Relaxed structures from a DFT study of tBuNH2 adsorbed on bare NiSi(010), in the setting Pnma, whose b is the shortest axis

They can include metastable forms and reference structures, such as a clean host or a free molecule. Learned potentials proposed many of the starting structures, and made any amorphous part.

A slab (C4H11NNi40Si40), relaxed in r2SCAN+rVV10 with the first 32 atoms held:
96
Lattice="10.1792 0 0 0 11.0949 0 0 0 28" pbc="T T F"
Si 4.181 0.468 5
Si 9.271 0.468 5
Si 1.636 2.305 5
Si 6.726 2.305 5
Ni 5.048 3.819 5
Ni 10.138 3.819 5
Ni 2.503 4.502 5
Ni 7.593 4.502 5
Si 4.181 6.016 5
Si 9.271 6.016 5
Si 1.636 7.853 5
Si 6.726 7.853 5
Ni 5.048 9.367 5
Ni 10.138 9.367 5
Ni 2.503 10.049 5
Ni 7.593 10.049 5
Ni 2.586 1.046 6.674
Ni 7.676 1.046 6.674
Ni 0.041 1.728 6.674
Ni 5.131 1.728 6.674
Si 3.453 3.242 6.674
Si 8.543 3.242 6.674
Si 0.908 5.079 6.674
Si 5.998 5.079 6.674
Ni 2.586 6.593 6.674
Ni 7.676 6.593 6.674
Ni 0.041 7.276 6.674
Ni 5.131 7.276 6.674
Si 3.453 8.79 6.674
Si 8.543 8.79 6.674
Si 0.908 10.627 6.674
Si 5.998 10.627 6.674
Si 4.182 5.855 8.209
Si 9.266 5.869 8.206
Si 1.635 8.016 8.201
Si 6.73 8.006 8.209
Ni 7.561 4.413 8.346
Ni 5.02 9.451 8.344
Ni 10.103 9.461 8.342
Si 4.175 0.554 8.416
Si 9.257 0.566 8.432
Si 1.612 2.211 8.406
Si 6.712 2.206 8.423
Ni 5.031 3.726 8.371
Ni 10.116 3.733 8.379
Ni 2.474 4.395 8.392
Ni 2.483 10.141 8.375
Ni 7.572 10.137 8.369
Ni 2.589 6.621 9.643
Ni 7.678 6.617 9.662
Ni 0.038 7.277 9.652
Ni 5.135 7.253 9.655
Si 5.983 5.148 9.922
Si 0.872 5.183 9.911
Si 3.445 8.719 9.92
Si 8.524 8.737 9.933
Ni 2.541 1.07 10.183
Ni 7.63 1.089 10.238
Ni 5.094 1.666 10.232
Si 3.478 3.275 10.191
Si 8.556 3.302 10.158
Si 6.023 10.54 10.167
Si 0.908 10.55 10.167
Ni 10.173 1.674 10.26
Ni 2.456 4.911 11.486
Ni 7.567 4.914 11.524
Ni 5.015 8.918 11.546
Si 1.568 2.724 11.627
Ni 4.98 4.159 11.601
Ni 10.054 4.187 11.593
Si 4.263 6.381 11.59
Si 9.348 6.423 11.605
Si 1.735 7.482 11.596
Si 6.833 7.481 11.609
Ni 10.099 8.943 11.56
Ni 2.43 9.705 11.587
Ni 7.522 9.71 11.617
Si 4.152 0.007 11.653
Si 9.223 0.05 11.7
Si 6.681 2.731 11.66
H 1.428 0.992 13.27
N 1.892 1.906 13.345
H 2.893 1.681 13.387
H 10.055 3.777 13.801
H 2.257 4.505 14.081
H 9.555 2.132 14.253
C 0.012 2.972 14.541
C 1.474 2.563 14.649
H 3.429 3.471 14.915
C 2.376 3.765 14.879
H 9.849 3.358 15.502
H 1.022 0.646 15.563
C 1.661 1.514 15.741
H 2.7 1.179 15.789
H 2.119 4.237 15.828
H 1.395 1.938 16.71

A slab (C4H11NNi40Si40), relaxed in r2SCAN+rVV10 with the first 32 atoms held:
96
Lattice="10.1792 0 0 0 11.0949 0 0 0 28" pbc="T T F"
Si 4.181 0.468 5
Si 9.271 0.468 5
Si 1.636 2.305 5
Si 6.726 2.305 5
Ni 5.048 3.819 5
Ni 10.138 3.819 5
Ni 2.503 4.502 5
Ni 7.593 4.502 5
Si 4.181 6.016 5
Si 9.271 6.016 5
Si 1.636 7.853 5
Si 6.726 7.853 5
Ni 5.048 9.367 5
Ni 10.138 9.367 5
Ni 2.503 10.049 5
Ni 7.593 10.049 5
Ni 2.586 1.046 6.674
Ni 7.676 1.046 6.674
Ni 0.041 1.728 6.674
Ni 5.131 1.728 6.674
Si 3.453 3.242 6.674
Si 8.543 3.242 6.674
Si 0.908 5.079 6.674
Si 5.998 5.079 6.674
Ni 2.586 6.593 6.674
Ni 7.676 6.593 6.674
Ni 0.041 7.276 6.674
Ni 5.131 7.276 6.674
Si 3.453 8.79 6.674
Si 8.543 8.79 6.674
Si 0.908 10.627 6.674
Si 5.998 10.627 6.674
Si 4.185 5.863 8.208
Si 9.269 5.852 8.201
Si 1.637 8.014 8.209
Si 6.721 8 8.205
Ni 2.475 4.417 8.344
Ni 7.558 4.408 8.342
Ni 5.016 9.457 8.345
Si 4.167 0.569 8.423
Si 9.246 0.563 8.407
Si 1.63 2.22 8.417
Si 6.712 2.208 8.432
Ni 5.028 3.732 8.369
Ni 10.117 3.728 8.375
Ni 10.108 9.474 8.391
Ni 2.486 10.143 8.371
Ni 7.571 10.136 8.38
Ni 0.044 7.248 9.642
Ni 2.591 6.615 9.653
Ni 7.672 6.592 9.652
Ni 5.133 7.252 9.661
Si 0.901 5.149 9.92
Si 5.979 5.132 9.933
Si 3.439 8.72 9.922
Si 8.507 8.685 9.909
Ni 2.549 1.108 10.233
Ni 5.085 1.685 10.239
Ni 10.175 1.705 10.183
Si 3.478 3.329 10.168
Si 8.543 3.319 10.168
Si 0.932 10.594 10.191
Si 6.01 10.568 10.158
Ni 7.628 1.1 10.261
Ni 2.47 4.952 11.547
Ni 5.022 8.955 11.523
Ni 10.089 8.956 11.485
Si 9.202 0.05 11.628
Ni 4.977 4.159 11.617
Ni 10.065 4.165 11.588
Ni 7.554 4.926 11.559
Si 4.289 6.388 11.608
Si 9.369 6.388 11.596
Si 6.804 7.447 11.604
Si 1.718 7.486 11.59
Ni 2.434 9.709 11.6
Ni 7.509 9.682 11.591
Si 4.136 0.043 11.66
Si 6.678 2.724 11.699
Si 1.608 2.768 11.655
N 9.534 0.864 13.345
H 9.075 1.781 13.273
H 0.357 1.086 13.383
H 7.509 10.106 13.809
H 9.891 9.358 14.083
H 7.022 0.655 14.274
C 7.656 10.905 14.553
C 9.12 0.21 14.652
C 10.016 10.098 14.879
H 0.891 10.386 14.914
H 7.318 10.516 15.514
H 8.687 2.132 15.566
C 9.321 1.259 15.742
H 0.183 1.588 15.783
H 9.757 9.629 15.829
H 9.058 0.838 16.713

A slab (C4H11NNi40Si40), relaxed in r2SCAN+rVV10 with the first 32 atoms held:
96
Lattice="10.1792 0 0 0 11.0949 0 0 0 28" pbc="T T F"
Si 4.181 0.468 5
Si 9.271 0.468 5
Si 1.636 2.305 5
Si 6.726 2.305 5
Ni 5.048 3.819 5
Ni 10.138 3.819 5
Ni 2.503 4.502 5
Ni 7.593 4.502 5
Si 4.181 6.016 5
Si 9.271 6.016 5
Si 1.636 7.853 5
Si 6.726 7.853 5
Ni 5.048 9.367 5
Ni 10.138 9.367 5
Ni 2.503 10.049 5
Ni 7.593 10.049 5
Ni 2.586 1.046 6.674
Ni 7.676 1.046 6.674
Ni 0.041 1.728 6.674
Ni 5.131 1.728 6.674
Si 3.453 3.242 6.674
Si 8.543 3.242 6.674
Si 0.908 5.079 6.674
Si 5.998 5.079 6.674
Ni 2.586 6.593 6.674
Ni 7.676 6.593 6.674
Ni 0.041 7.276 6.674
Ni 5.131 7.276 6.674
Si 3.453 8.79 6.674
Si 8.543 8.79 6.674
Si 0.908 10.627 6.674
Si 5.998 10.627 6.674
Si 4.182 5.856 8.195
Si 9.272 5.855 8.201
Si 1.637 8.013 8.203
Si 6.714 8.017 8.205
Ni 2.469 4.417 8.329
Si 4.158 0.568 8.408
Si 9.275 0.565 8.424
Si 1.62 2.22 8.408
Si 6.715 2.214 8.415
Ni 5.029 3.73 8.38
Ni 10.115 3.73 8.362
Ni 7.564 4.408 8.361
Ni 5.001 9.475 8.397
Ni 10.117 9.465 8.374
Ni 2.482 10.137 8.37
Ni 7.584 10.145 8.355
Ni 2.581 6.601 9.629
Ni 7.675 6.612 9.641
Ni 0.044 7.243 9.645
Ni 5.104 7.265 9.64
Si 0.898 5.129 9.927
Si 5.97 5.169 9.917
Si 8.515 8.706 9.907
Si 3.354 8.718 9.999
Ni 2.544 1.133 10.216
Ni 7.649 1.105 10.223
Ni 0.022 1.668 10.244
Ni 5.079 1.69 10.217
Si 3.447 3.343 10.161
Si 8.603 3.318 10.179
Si 1.024 10.513 10.221
Si 6.095 10.551 10.165
Ni 7.558 4.935 11.521
Ni 5.045 8.942 11.488
Ni 10.096 8.917 11.504
Si 4.104 11.047 11.452
Si 9.229 0.011 11.595
Si 6.678 2.758 11.605
Ni 4.969 4.168 11.587
Ni 10.08 4.181 11.63
Ni 2.466 4.962 11.564
Si 4.293 6.397 11.598
Si 9.358 6.399 11.603
Si 1.687 7.382 11.578
Si 6.824 7.448 11.608
Ni 7.542 9.666 11.629
Si 1.61 2.75 11.712
Ni 2.428 9.604 11.865
H 1.7 0.223 13.563
N 1.847 10.315 13.699
H 0.908 9.928 13.796
H 4.556 10.464 14.219
H 3.45 8.242 14.347
H 3.71 0.839 14.748
C 2.564 10.104 14.998
C 3.877 10.875 14.969
H 1.878 8.05 15.136
C 2.816 8.611 15.156
H 4.367 10.808 15.941
H 1.473 0.599 16.001
H 3.313 8.413 16.107
H 0.717 10.097 16.141
C 1.673 10.626 16.125
H 2.155 10.482 17.094

A slab (C4H11NNi40Si40), relaxed in rev-vdW-DF2 with the first 32 atoms held:
96
Lattice="10.2708 0 0 0 11.1947 0 0 0 28.252" pbc="T T F"
Si 4.219 0.472 5.045
Si 9.354 0.472 5.045
Si 1.651 2.326 5.045
Si 6.787 2.326 5.045
Ni 5.093 3.853 5.045
Ni 10.229 3.853 5.045
Ni 2.526 4.543 5.045
Ni 7.661 4.543 5.045
Si 4.219 6.07 5.045
Si 9.354 6.07 5.045
Si 1.651 7.924 5.045
Si 6.787 7.924 5.045
Ni 5.093 9.451 5.045
Ni 10.229 9.451 5.045
Ni 2.526 10.139 5.045
Ni 7.661 10.139 5.045
Ni 2.609 1.055 6.734
Ni 7.745 1.055 6.734
Ni 0.041 1.744 6.734
Ni 5.177 1.744 6.734
Si 3.484 3.271 6.734
Si 8.62 3.271 6.734
Si 0.916 5.125 6.734
Si 6.052 5.125 6.734
Ni 2.609 6.652 6.734
Ni 7.745 6.652 6.734
Ni 0.041 7.341 6.734
Ni 5.177 7.341 6.734
Si 3.484 8.869 6.734
Si 8.62 8.869 6.734
Si 0.916 10.723 6.734
Si 6.052 10.723 6.734
Si 4.195 0.497 8.435
Si 1.62 2.286 8.444
Si 6.766 2.297 8.427
Ni 5.078 3.822 8.409
Ni 10.215 3.827 8.43
Ni 7.642 4.517 8.4
Si 4.201 6.018 8.374
Si 9.334 6.033 8.368
Si 1.633 7.975 8.368
Si 6.772 7.972 8.367
Ni 5.077 9.474 8.405
Ni 10.21 9.487 8.412
Ni 2.508 10.169 8.427
Ni 7.649 10.168 8.412
Si 9.34 0.511 8.452
Ni 2.507 4.498 8.456
Ni 2.605 6.681 9.991
Ni 7.737 6.674 9.978
Ni 5.181 7.311 9.988
Ni 0.027 7.353 9.986
Si 8.615 3.28 10.13
Si 6.061 5.138 10.061
Si 0.887 5.199 10.052
Si 3.503 8.836 10.059
Si 8.615 8.864 10.072
Si 6.075 10.691 10.136
Ni 2.588 1.075 10.18
Ni 7.72 1.08 10.157
Ni 0.015 1.712 10.224
Ni 5.177 1.704 10.151
Si 3.521 3.247 10.162
Si 0.922 10.705 10.16
Ni 10.149 4.01 11.633
Ni 7.634 4.645 11.633
Ni 2.482 4.658 11.561
Ni 5.082 9.313 11.637
Ni 2.503 10.03 11.641
Si 4.256 0.248 11.726
Si 1.599 2.554 11.724
Ni 5.062 3.948 11.664
Si 4.248 6.1 11.716
Si 1.68 7.898 11.723
Si 6.839 7.851 11.743
Ni 10.187 9.354 11.668
Ni 7.603 10.023 11.681
Si 9.299 0.291 11.766
Si 6.785 2.495 11.77
Si 9.351 6.177 11.755
H 1.326 0.794 13.373
H 2.829 1.428 13.522
N 1.828 1.7 13.47
H 10.063 3.532 13.923
H 2.196 4.316 14.207
H 9.577 1.905 14.478
C 10.228 2.765 14.705
C 1.426 2.357 14.783
H 3.393 3.276 15.023
C 2.331 3.567 15.004
H 1.004 0.42 15.701
H 9.915 3.198 15.666
H 2.689 0.979 15.915
C 1.638 1.304 15.876
H 2.084 4.037 15.967
H 1.373 1.726 16.856

A slab (C4H11NNi40Si40), relaxed in vdW-DF2 with the first 32 atoms held:
96
Lattice="10.5823 0 0 0 11.5342 0 0 0 29.1088" pbc="T T F"
Si 4.347 0.486 5.198
Si 9.638 0.486 5.198
Si 1.701 2.396 5.198
Si 6.992 2.396 5.198
Ni 5.248 3.97 5.198
Ni 10.54 3.97 5.198
Ni 2.602 4.68 5.198
Ni 7.894 4.68 5.198
Si 4.347 6.254 5.198
Si 9.638 6.254 5.198
Si 1.701 8.164 5.198
Si 6.992 8.164 5.198
Ni 5.248 9.738 5.198
Ni 10.54 9.738 5.198
Ni 2.602 10.447 5.198
Ni 7.894 10.447 5.198
Ni 2.688 1.087 6.938
Ni 7.98 1.087 6.938
Ni 0.043 1.796 6.938
Ni 5.334 1.796 6.938
Si 3.59 3.37 6.938
Si 8.881 3.37 6.938
Si 0.944 5.28 6.938
Si 6.236 5.28 6.938
Ni 2.688 6.854 6.938
Ni 7.98 6.854 6.938
Ni 0.043 7.564 6.938
Ni 5.334 7.564 6.938
Si 3.59 9.138 6.938
Si 8.881 9.138 6.938
Si 0.944 11.048 6.938
Si 6.236 11.048 6.938
Si 6.963 2.408 8.644
Ni 5.253 3.984 8.65
Ni 7.893 4.646 8.648
Si 4.31 6.213 8.635
Si 9.598 6.232 8.634
Si 1.665 8.2 8.633
Si 6.96 8.201 8.63
Si 4.307 0.472 8.652
Si 9.614 0.486 8.677
Si 1.655 2.395 8.661
Ni 10.543 3.991 8.674
Ni 2.605 4.625 8.711
Ni 5.25 9.771 8.657
Ni 10.542 9.782 8.663
Ni 2.604 10.429 8.671
Ni 7.899 10.431 8.66
Ni 7.946 6.91 10.336
Ni 0.004 7.549 10.342
Ni 5.308 7.5 10.338
Ni 2.649 1.14 10.43
Ni 7.945 1.137 10.397
Ni 5.323 1.735 10.378
Si 3.647 3.301 10.427
Si 8.88 3.322 10.389
Si 6.263 5.319 10.372
Si 0.923 5.382 10.357
Ni 2.658 6.909 10.352
Si 3.62 9.076 10.37
Si 8.896 9.109 10.384
Si 0.961 11.081 10.423
Si 6.265 11.077 10.403
Ni 0.001 1.732 10.486
Ni 2.567 4.707 11.826
Ni 5.244 4.016 11.932
Ni 10.468 4.076 11.88
Ni 7.877 4.679 11.909
Ni 5.246 9.699 11.904
Ni 10.508 9.75 11.946
Ni 2.603 10.388 11.904
Ni 7.851 10.378 11.943
Si 4.379 0.3 12.041
Si 1.627 2.609 12.034
Si 4.336 6.155 12.046
Si 9.556 0.341 12.11
Si 6.983 2.527 12.107
Si 9.598 6.218 12.092
Si 6.994 8.221 12.066
Si 1.687 8.271 12.059
H 1.363 0.852 13.789
H 2.867 1.461 13.884
N 1.877 1.742 13.856
H 10.393 3.534 14.463
H 2.228 4.395 14.638
H 9.985 1.91 15.041
C 1.53 2.402 15.215
C 0.038 2.781 15.223
H 3.49 3.369 15.335
C 2.431 3.636 15.397
H 1.213 0.449 16.157
H 10.361 3.198 16.199
H 2.88 1.045 16.283
C 1.828 1.342 16.3
H 2.247 4.075 16.38
H 1.606 1.752 17.288
